Relaxed structures: I-42d AgInTe2(001) on Fd-3m Ge(100)

2 cells of AgInTe2(001) on 5 of Ge(100), with [110] along [01-3]; the film is strained by −2.6% and −2.6% in the plane and +4.1% along its normal. The learned potential PET-MAD placed the film on the substrate, for up to three pairs of terminations. DFT then relaxed up to 6 Å on each side of the interface, with the rest of the substrate held and the rest of the film rigid, and the same atoms of each slab alone.

The interface (14 Ag, 80 Ge, 10 H, 14 In and 28 Te atoms), relaxed in r2SCAN+rVV10:
146
Lattice="4.0008 8.0016 0 -8.0016 4.0008 0 0 0 60.48" pbc="T T F"
H -2.807 2.016 7.163
H -1.188 2.007 7.168
H -6.807 6.016 7.163
H -5.189 6.008 7.168
H -2.807 6.016 7.163
H -1.188 6.008 7.168
H 1.194 6.016 7.163
H 2.812 6.008 7.168
H -2.807 10.017 7.163
H -1.188 10.009 7.168
Ge -3.996 2.009 8.107
Ge 0.005 2.009 8.107
Ge -3.996 6.01 8.107
Ge 0.005 6.01 8.107
Ge -3.996 10.011 8.107
Ge 0.003 0.008 9.485
Ge -3.997 4.009 9.485
Ge 0.003 4.009 9.485
Ge -3.997 8.01 9.485
Ge 0.003 8.01 9.485
Ge -5.998 4.005 10.894
Ge -1.997 4.005 10.894
Ge 2.004 4.005 10.894
Ge -1.997 8.006 10.894
Ge 2.004 8.006 10.894
Ge -1.999 2.005 12.315
Ge -6 6.005 12.315
Ge -1.999 6.005 12.315
Ge 2.001 6.005 12.315
Ge -2 10.006 12.315
Ge -4.001 2 13.731
Ge 0 2 13.731
Ge -4.001 6.001 13.731
Ge 0 6.001 13.731
Ge -4.001 10.002 13.731
Ge 0 0 15.146
Ge -4.001 4.001 15.146
Ge 0 4.001 15.146
Ge -4.001 8.002 15.146
Ge 0 8.002 15.146
Ge -6.001 4.001 16.56
Ge -2 4.001 16.56
Ge 2 4.001 16.56
Ge -2 8.002 16.56
Ge 2 8.002 16.56
Ge -2 2 17.975
Ge -6.001 6.001 17.975
Ge -2 6.001 17.975
Ge 2 6.001 17.975
Ge -2 10.002 17.975
Ge -4.001 2 19.389
Ge 0 2 19.389
Ge -4.001 6.001 19.389
Ge 0 6.001 19.389
Ge -4.001 10.002 19.389
Ge 0 0 20.804
Ge -4.001 4.001 20.804
Ge 0 4.001 20.804
Ge -4.001 8.002 20.804
Ge 0 8.002 20.804
Ge -6.001 4.001 22.218
Ge -2 4.001 22.218
Ge 2 4.001 22.218
Ge -2 8.002 22.218
Ge 2 8.002 22.218
Ge -2 2 23.633
Ge -6.001 6.001 23.633
Ge -2 6.001 23.633
Ge 2 6.001 23.633
Ge -2 10.002 23.633
Ge -3.996 5.996 25.031
Ge -3.986 10.034 25.029
Ge -0.012 9.959 25.034
Ge -0.002 2.034 25.073
Ge 0 5.983 25.072
Ge -3.932 3.964 26.396
Ge -4.029 8.029 26.404
Ge -7.96 4.019 26.463
Ge -0.046 7.978 26.495
Ge -0.02 4.016 26.562
Ge -5.881 4.118 27.821
Ge 2.009 8.044 27.816
Ge -2.114 7.887 27.907
Ge -5.952 7.987 27.909
Ge -2.053 4.002 27.981
Ge -1.966 10.024 29.099
Ge 1.842 6.063 29.226
Ge -1.737 1.948 29.338
Ge -5.415 6.036 29.331
Ge -2.718 5.953 29.415
Te 0.024 9.588 30.804
Te -3.993 10.47 30.754
In -0.28 6.584 30.904
In 0.548 1.529 31.065
Ag -2.629 5.03 31.927
Te -1.13 2.853 33.06
Te -5.27 4.682 33.06
Ag -4.699 8.975 33.281
Te 1.179 6.589 33.406
Te -2.188 8.103 33.407
Ag -4.039 6.513 34.758
In -1.937 10.552 34.804
In 0.034 4.555 34.94
Ag 2.144 8.838 34.857
Te -1.988 5.584 36.52
Te -5.951 7.525 36.517
Te 0.05 9.525 36.517
Te -3.989 11.585 36.52
In -2.966 3.551 38.172
Ag -6.966 5.555 38.168
Ag -0.965 7.556 38.168
In -4.967 9.553 38.172
Te -0.936 2.568 39.824
Te -4.997 4.538 39.821
Te 1.004 6.539 39.821
Te -2.937 8.569 39.824
Ag 0.034 4.558 41.469
In -3.971 6.556 41.474
In 2.03 8.557 41.474
Ag -1.966 10.559 41.469
Te -1.95 5.525 43.12
Te -5.989 7.584 43.123
Te 0.012 9.585 43.123
Te -3.95 11.526 43.12
Ag -2.965 3.555 44.771
In -6.967 5.552 44.775
In -0.966 7.552 44.775
Ag -4.966 9.556 44.771
Te -0.996 2.538 46.423
Te -4.937 4.569 46.427
Te 1.064 6.569 46.427
Te -2.996 8.539 46.423
In 0.057 4.518 48.051
Ag -4.142 6.671 48.099
Ag 1.859 8.671 48.099
In -1.943 10.519 48.051
Te -1.967 5.687 49.612
Te -3.967 11.688 49.612
Te -6.096 7.458 49.881
Te -0.095 9.459 49.881
In -3.496 3.88 51.106
In 2.506 5.88 51.106
Ag -6.369 4.881 51.436
Ag -0.368 6.882 51.436
Te -4.49 4.95 53.319
Te 1.511 6.951 53.319

The strained slab of I-42d AgInTe2(001) alone (14 Ag, 14 In and 28 Te atoms), relaxed in r2SCAN+rVV10:
56
Lattice="4.0008 8.0016 0 -8.0016 4.0008 0 0 0 38.4" pbc="T T F"
Te -5.513 7.089 7.363
Te 0.488 9.089 7.363
Ag -3.632 2.971 9.237
Ag 2.369 4.972 9.237
In -6.644 6.104 9.536
In -0.643 8.105 9.536
Te -1.062 2.7 10.79
Te -3.062 8.701 10.79
Te -4.836 4.575 11.051
Te 1.165 6.575 11.051
In 0.014 4.544 12.611
Ag -3.851 6.744 12.558
Ag 2.15 8.744 12.558
In -1.987 10.545 12.611
Te -1.971 5.602 14.241
Te -5.933 7.543 14.238
Te 0.068 9.544 14.238
Te -3.971 11.604 14.241
In -2.949 3.569 15.893
Ag -6.949 5.574 15.888
Ag -0.947 7.574 15.888
In -4.949 9.571 15.893
Te -0.919 2.587 17.544
Te -4.979 4.557 17.541
Te 1.022 6.557 17.541
Te -2.919 8.588 17.544
Ag 0.052 4.576 19.19
In -3.954 6.575 19.194
In 2.047 8.575 19.194
Ag -1.949 10.577 19.19
Te -1.933 5.543 20.84
Te -5.972 7.603 20.843
Te 0.03 9.603 20.843
Te -3.933 11.544 20.84
Ag -2.948 3.573 22.491
In -6.949 5.57 22.495
In -0.948 7.57 22.495
Ag -4.948 9.575 22.491
Te -0.979 2.556 24.144
Te -4.92 4.587 24.147
Te 1.082 6.587 24.147
Te -2.979 8.557 24.144
In 0.075 4.536 25.771
Ag -4.125 6.689 25.819
Ag 1.876 8.689 25.819
In -1.926 10.537 25.771
Te -1.949 5.705 27.332
Te -3.95 11.707 27.332
Te -6.079 7.476 27.601
Te -0.077 9.477 27.601
In -3.478 3.898 28.826
In 2.523 5.898 28.826
Ag -6.351 4.899 29.156
Ag -0.35 6.9 29.156
Te -4.473 4.969 31.039
Te 1.529 6.969 31.039
